Relaxed structures: I4/mcm Fe2B(211) on Fddd TiSi2(010)

3 cells of Fe2B(211) on 4 of TiSi2(010), with [1-31] along [30-1]; the film is strained by +1.7% and −2.2% in the plane and +0.3% along its normal. The learned potential PET-MAD placed the film on the substrate, for up to three pairs of terminations. DFT then relaxed up to 6 Å on each side of the interface, with the rest of the substrate held and the rest of the film rigid, and the same atoms of each slab alone.

The interface (36 B, 72 Fe, 48 Si and 24 Ti atoms), relaxed in r2SCAN+rVV10:
180
Lattice="7.1659 4.2541 0 -4.7772 8.5082 0 0 0 38.4" pbc="T T F"
Si 1.184 6.37 7.432
Si 5.962 6.37 7.432
Si -1.204 10.623 7.432
Si 3.573 10.623 7.432
Ti -2.383 4.252 7.966
Ti 2.394 4.252 7.966
Ti -4.772 8.506 7.966
Ti 0.005 8.506 7.966
Si 1.194 2.13 8.708
Si -1.194 6.384 8.708
Si 3.583 6.384 8.708
Si 1.194 10.638 8.708
Si 0.002 4.255 9.111
Si 4.779 4.255 9.111
Si -2.387 8.509 9.111
Si 2.391 8.509 9.111
Ti 3.581 2.128 10.039
Ti 1.192 6.383 10.039
Ti 5.969 6.383 10.039
Ti 3.581 10.636 10.039
Si -0.001 0.001 10.722
Si -2.389 4.255 10.722
Si 2.388 4.255 10.722
Si -0.001 8.509 10.722
Si 1.191 2.126 11.28
Si -1.198 6.38 11.28
Si 3.579 6.38 11.28
Si 1.191 10.634 11.28
Ti 0 4.255 12.013
Ti 4.778 4.255 12.013
Ti -2.388 8.509 12.013
Ti 2.389 8.509 12.013
Si -1.194 2.127 12.737
Si 3.583 2.127 12.737
Si -3.583 6.381 12.737
Si 1.194 6.381 12.737
Si 0 0 13.359
Si -2.389 4.254 13.359
Si 2.389 4.254 13.359
Si 0 8.508 13.359
Ti 1.191 2.126 14.082
Ti -1.21 6.386 14.06
Ti 3.574 6.38 14.092
Ti 1.188 10.628 14.099
Si -0.004 4.261 14.71
Si 4.767 4.251 14.848
Si -2.414 8.5 14.775
Si 2.379 8.503 14.867
Si 1.209 6.409 15.387
Si 5.951 6.379 15.357
Si -1.2 10.615 15.386
Si 3.535 10.61 15.408
Ti 2.394 4.23 16.135
Ti 7.135 4.275 16.151
Ti -0.026 8.492 16.239
Ti 4.759 8.491 16.156
Si -1.272 6.403 16.738
Si 3.571 6.334 16.834
Si 1.151 10.7 16.813
Si 1.16 2.127 16.985
Si 0.02 4.266 17.106
Si -2.493 8.523 17.284
Si 4.73 4.277 17.709
Ti -1.286 2.329 18.085
Ti 1.201 6.315 18.097
Ti -1.148 10.466 18.188
Ti 3.476 10.704 18.178
Si 1.482 8.956 18.511
Si 2.018 3.803 18.679
Si -1.706 4.851 18.685
Si 0.039 0.301 18.784
Si -0.766 7.799 18.853
Fe 3.699 7.955 19.887
Fe 0.646 2.297 20.03
B -0.323 5.94 20.003
B 3.565 4.49 20.076
Fe 5.43 3.328 20.21
B 2.841 11.608 20.155
Fe 5.25 5.734 20.337
Fe -2.636 8.671 20.256
Fe -0.147 9.467 20.314
Fe -2.428 6.274 20.444
Fe 1.271 7.308 20.431
Fe 1.487 4.909 20.504
Fe -1.037 3.963 20.748
Fe 2.225 9.711 20.712
Fe 2.92 2.617 20.772
B 3.131 6.132 20.813
B -0.059 0.486 20.972
B -0.831 7.617 21.015
B -0.541 2.225 21.875
B 2.638 7.996 21.93
B -1.384 9.407 21.983
Fe 3.625 4.476 22.148
Fe -0.357 5.88 22.134
Fe 2.832 11.552 22.18
Fe 1.332 1.244 22.413
Fe 1.053 3.612 22.415
Fe 4.495 6.924 22.371
Fe 4.267 9.292 22.407
Fe 0.284 10.758 22.417
Fe 0.523 8.368 22.483
Fe 5.926 4.67 22.76
Fe 1.968 6.121 22.752
Fe -2.028 7.52 22.778
B 2.934 2.612 22.933
B -1.049 4.021 22.916
B 2.157 9.684 22.904
B 2.429 4.387 23.947
B -1.543 5.789 23.949
B 1.637 11.486 23.976
Fe -0.565 2.295 24.084
Fe 2.628 7.976 24.108
Fe -1.355 9.397 24.12
Fe 4.308 3.357 24.442
Fe 0.328 4.764 24.426
Fe 4.061 5.738 24.435
Fe -3.903 8.571 24.445
Fe 3.519 10.441 24.431
Fe 0.08 7.133 24.46
Fe 1.76 2.519 24.77
Fe 4.952 8.185 24.762
Fe 0.974 9.616 24.772
B 5.935 4.699 24.939
B 1.954 6.117 24.939
B -2.027 7.535 24.939
B 5.441 6.459 25.943
B 1.46 7.877 25.943
B -2.521 9.295 25.943
Fe 2.437 4.389 26.109
Fe -1.544 5.807 26.109
Fe 1.641 11.479 26.109
Fe 0.152 1.196 26.442
Fe -0.115 3.557 26.447
Fe 3.337 6.868 26.442
Fe -0.644 8.286 26.442
Fe 3.07 9.229 26.447
Fe -0.911 10.647 26.447
Fe 4.766 4.617 26.78
Fe 0.785 6.035 26.78
Fe -3.196 7.454 26.78
B 1.762 2.547 26.947
B -2.219 3.965 26.947
B 0.966 9.637 26.947
B 1.268 4.307 27.95
B -2.713 5.725 27.95
B 0.472 11.397 27.95
Fe 5.43 6.491 28.117
Fe 1.448 7.909 28.117
Fe -2.533 9.327 28.117
Fe 3.145 3.298 28.45
Fe -0.837 4.716 28.45
Fe 2.348 10.388 28.45
Fe 6.859 4.24 28.454
Fe 2.878 5.659 28.454
Fe -1.103 7.077 28.454
Fe 0.593 2.465 28.787
Fe 3.778 8.137 28.787
Fe -0.203 9.555 28.787
B 4.755 4.649 28.954
B 0.774 6.067 28.954
B -3.207 7.485 28.954
B 1.076 0.737 29.957
B 4.261 6.409 29.957
B 0.28 7.827 29.957
Fe 1.256 4.339 30.124
Fe -2.725 5.757 30.124
Fe 0.46 11.429 30.124
Fe 2.686 2.088 30.461
Fe -1.295 3.506 30.461
Fe 6.137 5.4 30.457
Fe 2.156 6.818 30.457
Fe -1.825 8.236 30.457
Fe 1.89 9.178 30.461
Fe 3.586 4.567 30.794
Fe -0.395 5.985 30.794
Fe 2.79 11.657 30.794
B 0.582 2.497 30.961
B 3.767 8.169 30.961
B -0.214 9.587 30.961

The strained slab of I4/mcm Fe2B(211) alone (36 B and 72 Fe atoms), relaxed in r2SCAN+rVV10:
108
Lattice="7.1659 4.2541 0 -4.7772 8.5082 0 0 0 25.6" pbc="T T F"
Fe 0.553 2.28 7.482
B 3.626 4.46 7.452
B -0.355 5.878 7.452
Fe 3.738 7.952 7.482
Fe -0.243 9.37 7.482
B 2.83 11.551 7.452
Fe 5.441 3.356 7.656
Fe 1.46 4.774 7.656
Fe -2.521 6.192 7.656
Fe 5.253 5.784 7.868
Fe 1.272 7.202 7.868
Fe -2.709 8.62 7.868
B -0.066 0.367 8.094
Fe 2.95 2.639 8.11
Fe -1.031 4.057 8.11
B 3.118 6.039 8.094
B -0.863 7.457 8.094
Fe 2.154 9.729 8.11
B -0.629 2.409 9.359
B 2.556 8.081 9.359
B -1.425 9.499 9.359
Fe 3.61 4.471 9.536
Fe -0.371 5.889 9.536
Fe 2.814 11.561 9.536
Fe 1.235 1.285 9.76
Fe 1.059 3.679 9.757
Fe 4.42 6.957 9.76
Fe 0.439 8.375 9.76
Fe 4.244 9.351 9.757
Fe 0.263 10.769 9.757
Fe 5.935 4.716 10.088
Fe 1.954 6.134 10.088
Fe -2.027 7.552 10.088
B 2.91 2.603 10.288
B -1.071 4.021 10.288
B 2.114 9.693 10.288
B 2.403 4.405 11.318
B -1.578 5.823 11.318
B 1.607 11.495 11.318
Fe -0.589 2.313 11.485
Fe 2.596 7.985 11.485
Fe -1.385 9.403 11.485
Fe 4.287 3.357 11.802
Fe 0.306 4.776 11.802
Fe 4.039 5.737 11.801
Fe 0.058 7.155 11.801
Fe -3.923 8.573 11.801
Fe 3.491 10.448 11.802
Fe 1.735 2.534 12.122
Fe 4.92 8.206 12.122
Fe 0.939 9.624 12.122
B 5.907 4.71 12.298
B 1.926 6.128 12.298
B -2.055 7.547 12.298
B 5.413 6.471 13.302
B 1.432 7.888 13.302
B -2.549 9.306 13.302
Fe 2.409 4.4 13.468
Fe -1.572 5.818 13.468
Fe 1.613 11.49 13.468
Fe 0.124 1.207 13.802
Fe -0.142 3.568 13.806
Fe 3.309 6.879 13.802
Fe -0.672 8.297 13.802
Fe 3.043 9.24 13.806
Fe -0.938 10.658 13.806
Fe 4.739 4.629 14.139
Fe 0.758 6.047 14.139
Fe -3.223 7.465 14.139
B 1.734 2.558 14.306
B 4.919 8.23 14.306
B 0.938 9.649 14.306
B 1.24 4.318 15.309
B -2.741 5.736 15.309
B 0.444 11.409 15.309
Fe 5.402 6.502 15.476
Fe 1.421 7.92 15.476
Fe -2.56 9.338 15.476
Fe 3.117 3.309 15.809
Fe 6.832 4.252 15.813
Fe -0.864 4.727 15.809
Fe 2.851 5.67 15.813
Fe -1.13 7.088 15.813
Fe 2.321 10.399 15.809
Fe 0.566 2.477 16.146
Fe 3.751 8.149 16.146
Fe -0.231 9.567 16.146
B 4.727 4.66 16.313
B 0.746 6.078 16.313
B -3.235 7.496 16.313
B 1.048 0.748 17.316
B 4.233 6.42 17.316
B 0.252 7.838 17.316
Fe 1.229 4.35 17.483
Fe -2.752 5.768 17.483
Fe 0.433 11.44 17.483
Fe 2.659 2.099 17.82
Fe -1.322 3.518 17.82
Fe 6.11 5.411 17.816
Fe 2.129 6.829 17.816
Fe -1.852 8.247 17.816
Fe 1.862 9.19 17.82
Fe 3.559 4.578 18.154
Fe -0.423 5.996 18.154
Fe 2.762 11.668 18.154
B 0.554 2.508 18.32
B 3.739 8.18 18.32
B -0.242 9.598 18.32
